Relaxed structures from a DFT study of Cl on O's site in amorphous InGaZnO4

They can include metastable forms and reference structures, such as a clean host or a free molecule. Learned potentials proposed many of the starting structures, and made any amorphous part.

A periodic cell (1 Cl, 24 Ga, 24 In, 95 O and 24 Zn atoms, charge +1), relaxed in r2SCAN:
168
Lattice="12.9591 0 0 0 12.9591 0 0 0 12.9591" pbc="T T T"
O 7.606 0.467 0.102
O 10.427 0.625 0.214
Zn 1.178 10.15 0.157
O 3.286 5.809 0.28
In 5.326 6.184 0.366
Zn 11.286 9.815 0.55
In 10.223 2.652 0.574
Zn 8.769 8.267 0.787
In 11.992 6.918 0.964
O 0.439 0.941 1.089
O 2.765 9.671 1.13
Zn 11.832 12.725 1.095
O 7.648 6.776 1.184
O 9.61 4.503 1.261
O 12.671 10.984 1.306
O 3.346 12.849 1.4
O 6.593 2.551 1.492
In 4.34 11.012 1.54
In 2.433 4.392 1.57
O 10.47 8.352 1.563
O 6.154 9.479 1.69
O 8.973 11.394 1.683
Ga 7.099 0.826 1.835
O 3.922 2.967 1.96
Zn 1.527 12.491 1.994
O 5.538 5.364 2.241
O 0.791 7.007 2.23
Ga 7.359 10.784 2.236
O 6.148 12.227 2.237
O 0.56 3.966 2.432
Ga 3.399 1.341 2.467
O 10.894 2.466 2.615
Ga 5.564 3.579 2.62
In 2.223 8.396 2.644
O 11.43 6.019 2.956
Ga 7.643 6.335 2.982
O 4.078 7.638 3.012
O 8.413 0.905 3.123
In 12.85 2.013 3.059
O 11.725 12.597 3.147
Zn 9.842 12.517 3.199
In 10.171 4.311 3.301
Ga 0.313 5.583 3.291
Ga 12.544 10.924 3.272
O 1.413 11.128 3.324
O 1.861 1.22 3.432
O 2.795 5.194 3.554
Zn 10.588 7.87 3.632
O 8.151 4.692 3.683
O 4.21 10.657 3.75
Ga 4.523 5.979 3.838
In 5.481 8.918 3.827
Cl 5.106 1.158 4.037
O 11.833 9.412 3.977
O 7.142 10.344 4.014
O 6.284 6.924 4.129
O 8.705 7.513 4.073
Zn 5.62 11.795 4.422
O 5.341 4.074 4.452
O 1.913 8.863 4.669
Ga 2.426 10.82 4.914
In 8.105 1.084 5.107
O 0.475 5.508 5.107
O 12.943 1.761 5.152
O 9.509 12.063 5.163
Zn 7.155 4.49 5.289
Ga 1.748 1.148 5.428
O 10.833 4.053 5.367
O 2.946 12.604 5.398
Zn 8.32 10.592 5.484
In 2.352 4.749 5.613
O 11.224 7.236 5.59
Ga 7.434 7.652 5.575
O 4.002 6.243 5.732
In 12.861 8.938 5.779
O 6.83 12.479 5.8
O 2.764 2.708 5.864
Ga 11.782 5.5 5.948
O 0.608 10.94 5.916
O 5.932 8.759 5.988
In 4.856 2.708 6.149
O 7.06 2.656 6.066
Zn 11.476 2.342 6.237
In 3.012 8.076 6.339
O 8.633 8.937 6.475
O 9.588 1.48 6.582
O 7.087 6.022 6.563
O 3.395 10.161 6.563
Ga 10.219 8.018 6.935
Ga 9.956 12.576 6.887
O 1.124 7.941 7.164
O 1.364 0.404 7.294
O 11.362 9.405 7.274
Ga 5.331 6.062 7.372
Ga 0.153 11.911 7.355
In 3.348 12.177 7.426
O 4.74 1.048 7.484
Ga 6.306 12.838 7.527
O 4.814 4.251 7.606
Zn 8.116 2.408 7.739
O 2.047 5.103 7.713
O 12.135 5.506 7.736
O 11.558 12.821 7.651
O 4.272 7.495 8.005
In 5.308 9.459 7.959
O 8.785 11.713 8.018
O 12.415 2.504 8.14
O 5.282 11.502 8.132
O 9.602 6.863 8.189
Zn 8.08 5.71 8.441
Zn 8.562 9.809 8.38
Zn 1.344 1.775 8.648
In 0.799 6.581 8.65
O 7.153 0.979 8.691
Ga 3.305 4.266 8.721
O 8.372 3.86 8.873
Ga 12.149 4.119 8.897
O 6.245 6.112 9.138
Zn 11.866 9.565 9.135
O 0.118 11.076 9.065
O 7.003 9.091 9.156
Zn 11.618 1.021 9.27
O 2.931 2.578 9.309
O 2.731 12.368 9.399
Zn 8.561 0.002 9.613
In 4.806 1.551 9.607
O 9.867 1.444 9.828
O 12.269 7.723 9.818
O 9.929 9.294 9.828
O 4.104 9.489 9.793
O 10.784 4.456 10.117
In 3.992 7.467 10.15
Ga 9.38 3.186 10.243
O 0.43 4.69 10.17
O 3.857 5.229 10.228
In 10.305 7.043 10.171
Ga 1.114 12.068 10.242
O 0.342 0.843 10.42
Zn 5.907 4.685 10.399
O 1.959 7.097 10.417
Zn 7.02 7.624 10.374
O 5.896 2.822 10.735
O 8.449 6.428 10.803
In 3.852 11.223 10.837
O 4.997 12.956 10.859
O 8.208 11.805 11.138
Ga 9.073 10.136 11.202
Zn 0.46 7.692 11.435
Ga 12.011 4.843 11.643
In 2.165 5.144 11.553
O 1.833 11.269 11.707
O 5.438 7.608 11.755
Zn 6.404 12.406 11.932
O 8.768 3.234 11.971
In 0.628 1.969 12.246
O 10.75 6.218 12.214
O 7.986 9.069 12.22
O 11.883 3.139 12.33
O 6.538 4.864 12.312
O 10.337 10.915 12.297
Zn 6.775 2.848 12.45
O 0.347 5.884 12.534
O 5.17 10.917 12.52
O 2.057 3.347 12.623
In 8.607 5.388 12.64
Zn 6.064 9.229 12.64
O 12.803 8.707 12.859
Ga 9.154 12.309 12.891

A periodic cell (1 Cl, 24 Ga, 24 In, 95 O and 24 Zn atoms, charge +1), relaxed in HSE06:
168
Lattice="12.9591 0 0 0 12.9591 0 0 0 12.9591" pbc="T T T"
O 7.577 0.458 0.117
O 10.404 0.628 0.245
Zn 1.189 10.145 0.161
O 3.29 5.792 0.26
In 5.32 6.16 0.341
Zn 11.311 9.821 0.536
In 10.24 2.655 0.567
Zn 8.786 8.26 0.777
In 12.013 6.93 0.951
O 0.433 0.953 1.095
Zn 11.828 12.737 1.118
O 7.674 6.768 1.187
O 2.753 9.678 1.173
O 9.598 4.48 1.255
O 12.685 10.989 1.31
O 3.336 12.839 1.416
O 6.58 2.554 1.501
O 10.494 8.349 1.546
In 2.449 4.393 1.557
In 4.329 11.01 1.558
O 6.125 9.499 1.704
O 8.937 11.404 1.692
Ga 7.093 0.835 1.848
O 3.914 2.962 1.941
Zn 1.518 12.505 2.026
O 5.513 5.372 2.221
O 0.793 7.023 2.233
Ga 7.328 10.797 2.244
O 6.134 12.245 2.262
O 0.588 3.979 2.416
Ga 3.404 1.339 2.464
O 10.932 2.49 2.597
Ga 5.543 3.59 2.607
In 2.227 8.393 2.669
O 11.443 6.01 2.931
Ga 7.669 6.363 2.985
O 8.404 0.925 3.139
In 12.877 2.05 3.057
O 4.072 7.655 3.054
O 11.695 12.568 3.145
Zn 9.815 12.511 3.211
In 10.186 4.311 3.286
Ga 0.325 5.588 3.275
Ga 12.534 10.916 3.27
O 1.869 1.233 3.429
O 1.391 11.15 3.36
O 2.807 5.193 3.544
Zn 10.607 7.859 3.626
O 8.192 4.737 3.695
Ga 4.526 5.987 3.834
In 5.477 8.928 3.846
O 4.215 10.661 3.762
Cl 5.087 1.181 4.039
O 11.834 9.413 4
O 7.14 10.347 4.02
O 6.293 6.929 4.114
O 8.704 7.558 4.066
O 5.342 4.08 4.437
Zn 5.627 11.804 4.43
O 1.907 8.867 4.678
Ga 2.416 10.819 4.93
In 8.077 1.098 5.109
O 12.958 1.761 5.136
O 0.487 5.487 5.086
O 9.502 12.026 5.166
O 10.856 4.043 5.346
Zn 7.15 4.493 5.264
Ga 1.759 1.157 5.428
Zn 8.423 10.484 5.407
O 2.938 12.604 5.415
In 2.365 4.759 5.603
O 11.227 7.209 5.587
Ga 7.429 7.644 5.573
O 3.995 6.256 5.73
In 12.863 8.946 5.794
O 6.796 12.552 5.797
O 2.776 2.724 5.852
Ga 11.804 5.481 5.934
O 5.942 8.754 5.988
O 0.621 10.926 5.96
O 7.049 2.673 6.066
Zn 11.484 2.326 6.226
In 4.857 2.715 6.155
In 3.009 8.077 6.344
O 8.654 8.893 6.485
O 9.57 1.465 6.553
O 7.083 6.021 6.554
O 3.39 10.149 6.565
Ga 10.236 7.97 6.944
Ga 9.94 12.569 6.877
O 1.125 7.924 7.152
O 1.366 0.414 7.299
O 11.363 9.363 7.281
Ga 5.336 6.066 7.375
Ga 0.149 11.933 7.361
In 3.342 12.168 7.426
O 4.726 1.072 7.513
Ga 6.279 12.864 7.523
O 4.803 4.264 7.595
O 11.555 12.851 7.605
Zn 8.111 2.396 7.736
O 2.047 5.108 7.7
O 12.146 5.496 7.723
O 4.285 7.499 8.007
In 5.316 9.459 7.957
O 8.83 11.694 8.041
O 12.414 2.511 8.148
O 5.273 11.497 8.079
O 9.61 6.849 8.219
Zn 8.09 5.684 8.418
Zn 8.571 9.795 8.379
In 0.794 6.577 8.639
O 7.169 0.962 8.68
Zn 1.339 1.78 8.657
Ga 3.3 4.277 8.71
O 8.398 3.844 8.867
Ga 12.149 4.125 8.898
O 6.267 6.091 9.13
O 7.001 9.081 9.142
Zn 11.851 9.569 9.138
O 0.072 11.112 9.077
Zn 11.621 1.016 9.257
O 2.926 2.594 9.31
O 2.719 12.336 9.388
In 4.77 1.552 9.628
Zn 8.571 12.948 9.608
O 9.878 1.434 9.838
O 12.258 7.715 9.809
O 4.123 9.489 9.796
O 9.921 9.293 9.858
O 10.795 4.438 10.123
In 3.978 7.478 10.144
Ga 9.394 3.173 10.242
O 0.429 4.704 10.165
O 3.849 5.24 10.216
In 10.299 7.057 10.193
Ga 1.108 12.066 10.245
O 0.352 0.843 10.438
Zn 5.893 4.675 10.399
O 1.958 7.096 10.396
Zn 7.011 7.609 10.361
O 5.871 2.811 10.74
In 3.839 11.212 10.838
O 4.992 12.929 10.827
O 8.46 6.464 10.855
Ga 9.065 10.147 11.223
O 8.205 11.812 11.153
Zn 0.448 7.674 11.416
In 2.163 5.143 11.541
Ga 12.017 4.842 11.641
O 1.834 11.246 11.689
O 5.421 7.602 11.754
Zn 6.387 12.393 11.931
O 8.776 3.232 11.965
O 10.769 6.212 12.214
O 7.975 9.102 12.25
In 0.629 1.972 12.257
O 11.895 3.142 12.333
O 6.545 4.861 12.306
O 10.322 10.923 12.319
Zn 6.784 2.842 12.446
O 0.356 5.885 12.527
O 5.14 10.915 12.53
O 2.048 3.353 12.606
In 8.609 5.376 12.647
Zn 6.05 9.229 12.65
O 12.816 8.706 12.842
Ga 9.136 12.316 12.907

A periodic cell (1 Cl, 24 Ga, 24 In, 95 O and 24 Zn atoms, charge -1), relaxed in r2SCAN:
168
Lattice="12.9591 0 0 0 12.9591 0 0 0 12.9591" pbc="T T T"
O 7.673 0.429 0.115
Ga 3.816 1.773 0.138
O 10.524 0.602 0.217
Zn 1.135 10.212 0.202
O 3.261 5.648 0.311
In 5.31 6.051 0.363
In 10.232 2.62 0.593
Zn 11.242 9.764 0.65
O 3.309 0.076 0.924
In 11.954 6.911 0.948
Zn 8.511 8.359 0.97
O 2.777 9.694 1.09
O 0.449 1.02 1.161
O 9.681 4.506 1.234
O 7.641 6.635 1.154
Zn 11.949 12.726 1.155
O 12.625 10.93 1.325
O 6.639 2.55 1.479
O 10.348 8.302 1.546
In 4.168 11.239 1.493
O 3.94 2.862 1.7
In 2.408 4.236 1.668
O 6.7 9.254 1.667
O 9.055 11.418 1.726
Ga 7.082 0.816 1.828
O 6.123 12.183 2.117
O 5.533 5.26 2.247
O 0.774 7.045 2.222
Zn 1.965 0.136 2.279
Ga 7.423 10.844 2.271
O 0.474 4.011 2.405
Ga 5.446 3.438 2.608
In 2.276 8.369 2.569
O 10.849 2.457 2.663
O 4.144 7.626 2.925
O 11.421 6.056 2.956
Ga 7.643 6.279 2.965
O 8.374 0.839 3.144
In 12.806 2.027 3.157
O 1.543 11.383 3.249
O 11.767 12.637 3.193
In 10.183 4.333 3.299
Ga 0.305 5.623 3.278
Ga 12.691 11.01 3.257
Zn 9.889 12.532 3.251
O 1.834 1.518 3.547
O 2.802 5.17 3.551
Zn 10.585 7.925 3.59
O 4.246 10.664 3.632
O 8.173 4.677 3.713
In 5.549 8.93 3.738
Ga 4.548 5.949 3.802
O 11.915 9.456 3.894
Cl 5.104 1.192 3.975
O 8.699 7.508 4.045
O 7.083 10.44 4.036
O 6.29 6.902 4.1
O 5.287 4.045 4.448
Zn 5.539 11.885 4.425
O 1.934 8.92 4.57
Ga 2.438 10.88 4.85
In 8.025 1.067 5.118
O 0.493 5.525 5.096
O 9.472 12.063 5.181
O 12.883 1.773 5.272
Zn 7.104 4.473 5.272
Ga 1.757 1.201 5.389
O 10.826 4.108 5.38
O 2.995 12.64 5.394
In 2.372 4.747 5.615
O 11.237 7.266 5.559
Ga 7.439 7.643 5.551
Zn 8.169 10.682 5.594
O 3.995 6.264 5.683
In 12.87 8.955 5.714
O 0.572 10.982 5.8
Ga 11.805 5.534 5.95
O 5.925 8.752 5.94
O 6.796 12.455 5.864
O 2.73 2.726 6.046
In 4.842 2.625 6.144
O 7.04 2.666 6.086
Zn 11.391 2.37 6.249
In 3.035 8.113 6.259
O 8.623 8.945 6.452
O 3.34 10.188 6.494
O 9.569 1.487 6.567
O 7.076 6.025 6.56
Ga 10.22 8.043 6.902
Ga 9.952 12.587 6.884
O 1.143 7.945 7.087
O 1.387 0.358 7.295
Ga 5.321 6.053 7.346
O 11.394 9.403 7.252
Ga 0.145 11.906 7.288
In 3.352 12.177 7.421
O 4.724 1.047 7.605
O 4.798 4.249 7.565
Ga 6.268 12.849 7.612
Zn 8.104 2.432 7.743
O 2.064 5.13 7.717
O 12.18 5.529 7.74
O 11.556 12.793 7.667
O 4.254 7.488 7.962
In 5.362 9.395 7.959
O 5.27 11.423 8.024
O 8.854 11.647 8.025
O 12.394 2.508 8.158
O 9.626 6.872 8.161
Zn 8.608 9.77 8.4
Zn 1.299 1.824 8.52
Zn 8.069 5.757 8.506
O 7.297 0.929 8.634
In 0.852 6.626 8.633
Ga 3.31 4.237 8.696
O 8.365 3.879 8.888
Ga 12.177 4.136 8.899
O 0.223 11.028 8.974
O 7.053 9.003 9.127
Zn 11.922 9.552 9.11
O 6.188 6.124 9.154
Zn 11.625 0.993 9.279
O 2.819 2.594 9.339
O 2.827 12.434 9.459
Zn 8.602 12.91 9.625
In 4.542 1.433 9.819
O 12.328 7.717 9.819
O 9.992 9.271 9.836
O 4.176 9.409 9.802
O 9.889 1.432 9.851
O 10.798 4.445 10.104
In 10.344 7.038 10.15
In 4.061 7.373 10.136
Ga 9.388 3.173 10.24
O 0.453 4.648 10.198
O 3.856 5.149 10.241
Ga 1.164 12.036 10.194
Zn 5.935 4.595 10.319
O 0.303 0.746 10.424
O 2.004 7.056 10.429
Zn 7.073 7.648 10.495
O 5.9 2.728 10.645
O 5.264 12.674 10.613
O 8.477 6.345 10.72
In 3.892 11.124 10.862
Ga 9.113 10.079 11.23
O 8.277 11.759 11.153
Zn 0.524 7.671 11.467
Ga 12.019 4.823 11.641
In 2.171 5.042 11.575
O 1.839 11.105 11.604
O 5.429 7.558 11.82
O 8.774 3.205 11.972
Zn 6.477 12.348 11.968
O 7.981 8.935 12.103
In 0.548 1.858 12.241
O 6.542 4.808 12.236
O 10.773 6.207 12.176
O 11.885 3.122 12.325
O 10.358 10.854 12.333
Zn 6.742 2.795 12.407
O 2.187 3.075 12.589
In 8.621 5.365 12.617
O 0.373 5.819 12.557
O 5.19 10.87 12.601
Zn 6.07 9.185 12.704
O 12.789 8.672 12.866
Ga 9.239 12.289 12.919

A periodic cell (1 Cl, 24 Ga, 24 In, 95 O and 24 Zn atoms, charge -1), relaxed in HSE06:
168
Lattice="12.9591 0 0 0 12.9591 0 0 0 12.9591" pbc="T T T"
O 7.643 0.413 0.126
Ga 3.86 1.719 0.133
O 10.495 0.608 0.245
Zn 1.142 10.207 0.205
O 3.263 5.648 0.296
In 5.302 6.032 0.345
In 10.251 2.627 0.586
Zn 11.255 9.769 0.629
In 11.968 6.928 0.94
O 3.312 0.048 0.973
Zn 8.512 8.359 0.959
O 2.767 9.69 1.122
O 0.44 1.027 1.159
O 9.668 4.489 1.229
O 7.662 6.63 1.159
Zn 11.937 12.742 1.177
O 12.627 10.935 1.32
O 6.624 2.544 1.486
O 10.36 8.305 1.533
In 4.166 11.222 1.501
In 2.43 4.232 1.648
O 3.935 2.851 1.688
O 6.691 9.255 1.663
O 9.024 11.423 1.734
Ga 7.078 0.817 1.842
O 6.117 12.187 2.148
O 5.508 5.267 2.23
O 0.777 7.065 2.225
Zn 1.947 0.123 2.297
Ga 7.401 10.838 2.275
O 0.508 4.023 2.393
O 10.889 2.487 2.645
Ga 5.427 3.445 2.595
In 2.275 8.378 2.599
O 11.436 6.048 2.93
Ga 7.662 6.3 2.968
O 4.131 7.642 2.967
O 8.365 0.852 3.162
In 12.831 2.066 3.154
Ga 12.673 10.999 3.246
O 11.74 12.61 3.193
In 10.193 4.338 3.285
Ga 0.322 5.629 3.26
O 1.516 11.378 3.28
Zn 9.863 12.512 3.266
O 1.828 1.519 3.55
O 2.812 5.164 3.541
Zn 10.595 7.923 3.581
O 4.252 10.657 3.623
O 8.202 4.707 3.717
Ga 4.547 5.954 3.797
In 5.539 8.932 3.761
O 11.919 9.452 3.913
Cl 5.092 1.207 3.994
O 8.7 7.526 4.045
O 7.078 10.423 4.038
O 6.294 6.908 4.088
O 5.29 4.048 4.434
Zn 5.544 11.893 4.399
O 1.921 8.919 4.587
Ga 2.401 10.881 4.88
In 8.008 1.063 5.126
O 0.507 5.512 5.075
Zn 7.1 4.47 5.25
O 9.464 12.043 5.191
O 12.89 1.782 5.261
Ga 1.759 1.213 5.388
O 10.846 4.107 5.358
O 2.972 12.64 5.409
Ga 7.439 7.642 5.548
In 2.385 4.757 5.605
O 11.241 7.248 5.559
Zn 8.173 10.66 5.587
O 3.986 6.28 5.682
In 12.868 8.96 5.729
O 0.57 10.97 5.848
Ga 11.826 5.524 5.935
O 5.935 8.749 5.948
O 6.789 12.468 5.858
O 2.742 2.742 6.028
O 7.033 2.667 6.081
Zn 11.392 2.365 6.239
In 4.843 2.628 6.152
In 3.029 8.119 6.271
O 9.564 1.476 6.542
O 7.074 6.026 6.546
O 8.633 8.925 6.457
O 3.317 10.187 6.495
Ga 10.226 8.014 6.899
Ga 9.949 12.585 6.881
O 1.143 7.933 7.085
O 1.386 0.366 7.307
Ga 5.329 6.06 7.346
O 11.394 9.37 7.259
Ga 0.144 11.922 7.311
In 3.349 12.179 7.422
O 4.721 1.055 7.619
O 4.792 4.263 7.552
Ga 6.247 12.855 7.603
Zn 8.1 2.422 7.738
O 2.068 5.132 7.709
O 12.191 5.516 7.725
O 11.554 12.815 7.651
O 4.269 7.496 7.964
In 5.377 9.392 7.971
O 5.261 11.412 7.974
O 8.891 11.628 8.034
O 12.405 2.515 8.174
O 9.63 6.874 8.181
Zn 8.625 9.751 8.399
Zn 1.31 1.829 8.53
Zn 8.081 5.739 8.49
O 7.318 0.902 8.604
In 0.849 6.619 8.623
Ga 3.313 4.245 8.688
O 8.414 3.869 8.865
Ga 12.181 4.143 8.902
O 0.181 11.053 9.002
O 6.21 6.117 9.141
O 7.057 9.008 9.131
Zn 11.908 9.548 9.114
Zn 11.638 0.995 9.283
O 2.843 2.598 9.33
O 2.809 12.396 9.445
Zn 8.618 12.901 9.616
O 12.316 7.703 9.809
O 4.195 9.408 9.811
In 4.55 1.448 9.859
O 9.899 1.427 9.859
O 9.986 9.267 9.863
O 10.811 4.436 10.11
In 4.046 7.383 10.133
Ga 9.402 3.167 10.238
O 0.454 4.667 10.193
O 3.85 5.164 10.231
In 10.336 7.045 10.165
Ga 1.158 12.036 10.209
Zn 5.926 4.604 10.325
O 2.002 7.063 10.407
O 0.313 0.749 10.459
Zn 7.072 7.638 10.491
O 5.94 2.731 10.611
O 5.257 12.654 10.572
O 8.487 6.35 10.748
In 3.883 11.122 10.853
Ga 9.095 10.09 11.238
O 8.269 11.766 11.157
Zn 0.505 7.654 11.449
Ga 12.024 4.828 11.64
In 2.167 5.051 11.569
O 1.849 11.099 11.603
O 5.413 7.545 11.817
O 8.786 3.209 11.966
Zn 6.457 12.345 11.951
O 7.966 8.944 12.101
O 6.546 4.806 12.239
O 10.784 6.208 12.178
In 0.558 1.879 12.258
O 11.892 3.128 12.324
O 10.328 10.86 12.348
Zn 6.757 2.792 12.396
O 0.373 5.837 12.545
O 2.145 3.13 12.58
In 8.622 5.357 12.624
O 5.168 10.867 12.6
Zn 6.058 9.181 12.702
O 12.792 8.676 12.851
Ga 9.217 12.296 12.934

A periodic cell (24 Ga, 24 In, 96 O and 24 Zn atoms), relaxed in r2SCAN:
168
Lattice="12.9591 0 0 0 12.9591 0 0 0 12.9591" pbc="T T T"
Zn 11.358 9.679 0.337
O 5.768 1.7 0.436
O 3.387 5.502 0.441
Zn 1.182 10.177 0.375
Ga 9.194 11.989 0.433
O 7.55 12.773 0.403
O 10.316 0.455 0.56
In 10.235 2.525 0.603
In 5.431 6.075 0.6
Ga 3.935 1.565 0.655
In 12.231 6.861 0.776
O 3.298 12.811 0.937
O 2.82 9.611 1.131
O 0.438 0.886 1.189
Zn 11.916 12.654 1.186
O 9.525 4.368 1.276
O 7.617 6.86 1.257
O 10.64 8.167 1.276
Zn 8.745 8.708 1.272
O 12.581 10.854 1.319
In 4.324 11.042 1.56
In 2.499 4.067 1.729
Ga 6.793 0.842 1.774
O 8.905 10.742 1.838
O 6.149 9.756 1.876
O 4.014 2.698 2.172
O 0.89 6.986 2.225
Zn 1.893 12.879 2.26
O 0.579 3.879 2.471
O 5.572 5.228 2.497
O 5.75 12.429 2.559
O 10.835 2.421 2.689
In 2.344 8.336 2.678
Ga 7.281 11.189 2.685
O 11.531 5.937 2.866
O 6.919 2.3 2.97
Ga 5.483 3.436 2.957
O 4.24 7.613 3.039
O 8.226 0.045 3.139
In 12.825 1.955 3.131
Ga 7.863 6.677 3.095
O 11.81 12.558 3.234
In 10.22 4.319 3.318
Ga 0.404 5.538 3.264
Zn 10.879 7.804 3.337
Ga 12.667 10.902 3.292
O 1.515 11.237 3.25
O 8.947 8.194 3.42
O 1.888 1.388 3.462
Zn 9.979 12.379 3.498
O 2.783 5.131 3.606
O 4.08 10.611 3.784
Ga 4.472 5.966 3.915
In 5.527 9.069 3.897
O 12.04 9.286 3.884
O 8.414 5.157 3.974
O 6.515 7.142 4.296
O 7.074 10.439 4.35
Zn 4.924 12.286 4.429
In 7.764 1.355 4.727
O 5.208 4.034 4.721
O 1.959 8.823 4.67
Zn 8.853 9.724 4.75
Ga 2.395 10.776 4.887
O 0.492 5.438 5.103
O 9.849 11.327 5.117
O 0.004 1.717 5.229
Ga 1.828 1.15 5.282
Zn 7.145 4.632 5.312
O 3.13 12.637 5.323
O 10.856 3.906 5.393
O 11.132 7.037 5.513
O 6.086 0.374 5.565
In 2.367 4.744 5.705
O 0.49 10.941 5.727
O 3.96 6.246 5.769
In 12.852 8.858 5.774
Ga 11.808 5.358 5.957
Ga 7.011 7.649 6.03
O 9.406 1.198 6.114
O 2.693 2.671 6.148
O 7.109 2.866 6.106
Zn 11.352 2.083 6.164
O 5.52 8.727 6.171
In 4.909 2.675 6.351
In 3.091 8.117 6.393
O 8.554 8.587 6.414
O 3.136 10.228 6.638
Ga 9.857 12.342 6.626
O 6.921 5.971 6.803
Ga 10.174 7.726 6.924
O 1.151 7.904 7.15
Ga 0.038 12 7.119
O 1.425 0.304 7.179
O 11.249 9.202 7.167
O 11.468 0.025 7.34
Ga 6.174 0.037 7.402
In 3.292 12.157 7.464
Zn 8.266 2.354 7.599
O 4.577 1.096 7.728
Ga 5.258 5.973 7.677
O 4.674 4.221 7.805
O 1.966 5.081 7.803
O 12.134 5.5 7.764
O 5.302 11.523 7.934
Zn 1.463 2.08 7.955
O 8.951 11.523 7.968
O 12.499 2.485 8.125
In 5.311 9.494 8.142
O 4.191 7.428 8.16
Zn 8.562 9.702 8.285
O 7.346 0.879 8.43
O 9.627 6.757 8.355
In 0.777 6.638 8.719
Zn 8.092 5.63 8.805
O 12.931 11.144 8.829
O 8.467 3.743 8.862
Ga 12.228 4.094 8.909
Ga 3.16 4.267 8.907
Zn 11.673 9.663 8.976
O 7.055 8.874 9.089
Zn 11.723 0.952 9.21
O 2.641 2.583 9.393
O 6.184 6.118 9.397
O 2.708 12.316 9.498
Zn 8.615 12.798 9.464
O 9.922 1.287 9.7
In 4.395 1.482 9.812
O 12.356 7.946 9.781
O 9.89 9.275 9.878
O 4.166 9.498 9.894
Ga 1.007 11.945 10.126
Ga 9.437 2.987 10.225
O 10.889 4.164 10.165
O 0.454 4.827 10.219
In 10.415 7.137 10.283
In 4.106 7.463 10.293
O 3.726 5.222 10.403
O 5.755 2.805 10.524
O 2.011 7.284 10.528
O 0.16 0.546 10.631
Zn 5.745 4.676 10.571
Zn 7.112 7.692 10.653
O 7.924 11.634 10.816
O 8.531 6.373 10.863
Zn 0.791 8.711 11.011
In 3.738 11.161 11.003
O 4.803 0.018 11.127
Ga 8.91 10.145 11.194
O 1.562 10.652 11.383
Ga 12.07 4.628 11.67
In 2.107 5.479 11.739
Zn 6.404 12.265 11.877
O 8.769 3.015 11.953
O 5.437 7.545 11.982
Zn 6.804 2.738 12.144
O 10.937 6.086 12.116
In 0.711 1.748 12.295
O 7.968 8.961 12.256
O 10.207 10.865 12.312
O 11.95 2.904 12.365
O 6.581 4.76 12.416
O 5.125 10.788 12.535
In 8.628 5.444 12.744
O 0.007 8.623 12.733
O 2.548 2.594 12.82
O 0.436 5.28 12.883
Zn 6.132 9.19 12.915
